Relaxed surfaces of SAsSc2 (P63/mmc)

Miller indices refer to the conventional cell with roughly a = 3.7 Å, c = 12.8 Å. A slab's termination, or an adsorbate's site, needn't be the most stable one. Unless it was free, the lattice is the bulk crystal's, which may come from another functional.

A (10-10) slab (6 As, 6 S and 12 Sc atoms), relaxed in RPBE:
24
Lattice="3.8025 0 0 0 12.7452 0 0 0 25.877" pbc="T T F"
As 1.901 9.559 7.52
Sc 0 8.017 8.695
Sc 0 11.101 8.695
S 1.901 6.381 9.615
S 1.901 12.737 9.615
Sc 0 1.354 10.845
Sc 0 5.019 10.845
As 0 9.559 10.908
As 1.901 3.186 11.587
Sc 1.901 7.88 11.95
Sc 1.901 11.238 11.95
S 0 0 12.939
S 0 6.373 12.939
Sc 1.901 1.507 13.927
Sc 1.901 4.865 13.927
As 1.901 9.559 14.29
As 0 3.186 14.969
Sc 0 7.726 15.032
Sc 0 11.391 15.032
S 1.901 0.008 16.262
S 1.901 6.364 16.262
Sc 0 1.644 17.182
Sc 0 4.728 17.182
As 1.901 3.186 18.357

A (10-10) slab with N added as an adsorbate (12 As, 1 N, 12 S and 24 Sc atoms), relaxed in RPBE with the first 32 atoms held:
49
Lattice="7.6051 0 0 0 12.7452 0 0 0 25.877" pbc="T T F"
As 1.901 9.559 6.27
As 5.704 9.559 6.27
Sc 0 8.017 7.445
Sc 3.803 8.017 7.445
Sc 0 11.101 7.445
Sc 3.803 11.101 7.445
S 1.901 6.381 8.365
S 5.704 6.381 8.365
S 1.901 12.737 8.365
S 5.704 12.737 8.365
Sc 0 1.354 9.595
Sc 3.803 1.354 9.595
Sc 0 5.019 9.595
Sc 3.803 5.019 9.595
As 0 9.559 9.658
As 3.803 9.559 9.658
As 1.901 3.186 10.337
As 5.704 3.186 10.337
Sc 1.901 7.88 10.7
Sc 5.704 7.88 10.7
Sc 1.901 11.238 10.7
Sc 5.704 11.238 10.7
S 0 0 11.689
S 3.803 0 11.689
S 0 6.373 11.689
S 3.803 6.373 11.689
Sc 1.901 1.507 12.677
Sc 5.704 1.507 12.677
Sc 1.901 4.865 12.677
Sc 5.704 4.865 12.677
As 1.901 9.559 13.04
As 5.704 9.559 13.04
As 0 3.186 13.737
As 3.803 3.186 13.737
Sc 3.803 7.758 13.783
Sc 3.803 11.36 13.783
Sc 0 8.084 14.529
Sc 0 11.034 14.529
S 1.943 0.08 15.014
S 5.662 0.08 15.014
S 1.943 6.292 15.014
S 5.662 6.292 15.014
N 0 9.559 15.684
Sc 3.803 1.647 15.998
Sc 0 1.659 15.963
Sc 0 4.713 15.963
Sc 3.803 4.726 15.998
As 1.899 3.186 17.151
As 5.706 3.186 17.151

A (10-10) slab with N added as an adsorbate (12 As, 1 N, 12 S and 24 Sc atoms), relaxed in RPBE with the first 32 atoms held:
49
Lattice="7.6051 0 0 0 12.7452 0 0 0 25.877" pbc="T T F"
As 1.901 9.559 6.27
As 5.704 9.559 6.27
Sc 0 8.017 7.445
Sc 3.803 8.017 7.445
Sc 0 11.101 7.445
Sc 3.803 11.101 7.445
S 1.901 6.381 8.365
S 5.704 6.381 8.365
S 1.901 12.737 8.365
S 5.704 12.737 8.365
Sc 0 1.354 9.595
Sc 3.803 1.354 9.595
Sc 0 5.019 9.595
Sc 3.803 5.019 9.595
As 0 9.559 9.658
As 3.803 9.559 9.658
As 1.901 3.186 10.337
As 5.704 3.186 10.337
Sc 1.901 7.88 10.7
Sc 5.704 7.88 10.7
Sc 1.901 11.238 10.7
Sc 5.704 11.238 10.7
S 0 0 11.689
S 3.803 0 11.689
S 0 6.373 11.689
S 3.803 6.373 11.689
Sc 1.901 1.507 12.677
Sc 5.704 1.507 12.677
Sc 1.901 4.865 12.677
Sc 5.704 4.865 12.677
As 1.901 9.559 13.04
As 5.704 9.559 13.04
As 3.789 3.171 13.749
As 0.014 3.171 13.751
Sc 0.025 7.741 13.775
Sc 3.777 7.742 13.775
Sc 3.84 11.396 13.791
Sc 7.568 11.396 13.791
S 1.902 12.693 14.862
S 5.704 0.037 15.026
S 1.901 6.37 15.01
S 5.703 6.426 14.967
Sc 3.911 4.791 15.884
Sc 7.496 4.792 15.884
Sc 0.185 1.669 16.159
Sc 3.619 1.668 16.158
As 5.706 3.246 17.132
N 1.903 1.707 17.236
As 1.899 3.602 17.319

A (10-10) slab (12 As, 12 S and 24 Sc atoms), relaxed in RPBE with the first 32 atoms held:
48
Lattice="7.6051 0 0 0 12.7452 0 0 0 25.877" pbc="T T F"
As 1.901 9.559 6.27
As 5.704 9.559 6.27
Sc 0 8.017 7.445
Sc 3.803 8.017 7.445
Sc 0 11.101 7.445
Sc 3.803 11.101 7.445
S 1.901 6.381 8.365
S 5.704 6.381 8.365
S 1.901 12.737 8.365
S 5.704 12.737 8.365
Sc 0 1.354 9.595
Sc 3.803 1.354 9.595
Sc 0 5.019 9.595
Sc 3.803 5.019 9.595
As 0 9.559 9.658
As 3.803 9.559 9.658
As 1.901 3.186 10.337
As 5.704 3.186 10.337
Sc 1.901 7.88 10.7
Sc 5.704 7.88 10.7
Sc 1.901 11.238 10.7
Sc 5.704 11.238 10.7
S 0 0 11.689
S 3.803 0 11.689
S 0 6.373 11.689
S 3.803 6.373 11.689
Sc 1.901 1.507 12.677
Sc 5.704 1.507 12.677
Sc 1.901 4.865 12.677
Sc 5.704 4.865 12.677
As 1.901 9.559 13.04
As 5.704 9.559 13.04
As 0 3.186 13.715
As 3.803 3.186 13.716
Sc 0 7.725 13.779
Sc 3.803 7.725 13.783
Sc 0 11.393 13.779
Sc 3.803 11.392 13.783
S 1.901 0.013 15.004
S 5.704 0.013 15.004
S 1.901 6.36 15.004
S 5.704 6.36 15.004
Sc 0 1.644 15.931
Sc 3.803 1.644 15.93
Sc 0 4.729 15.931
Sc 3.803 4.729 15.93
As 1.901 3.186 17.104
As 5.704 3.186 17.104
